Relaxed crystal structures

Eu3Rh (Pnma), relaxed in r2SCAN:
{"group": "Pnma", "cell": {"a": 7.673, "b": 9.713, "c": 6.621}, "sites": [["Eu", "4c", 0.0435, 0.25, 0.1429], ["Eu", "8d", 0.1715, 0.0672, 0.6642], ["Rh", "4c", 0.3805, 0.25, 0.9588]]}

Eu3Au (Pnma), relaxed in r2SCAN:
{"group": "Pnma", "cell": {"a": 7.786, "b": 10.22, "c": 6.909}, "sites": [["Eu", "4c", 0.0261, 0.25, 0.1402], ["Eu", "8d", 0.1755, 0.06, 0.6662], ["Au", "4c", 0.3796, 0.25, 0.9391]]}

Eu (Cmme), relaxed in r2SCAN:
{"group": "Cmme", "cell": {"a": 4.588, "b": 6.152, "c": 6.131}, "sites": [["Eu", "4g", 0, 0.25, 0.2347]]}
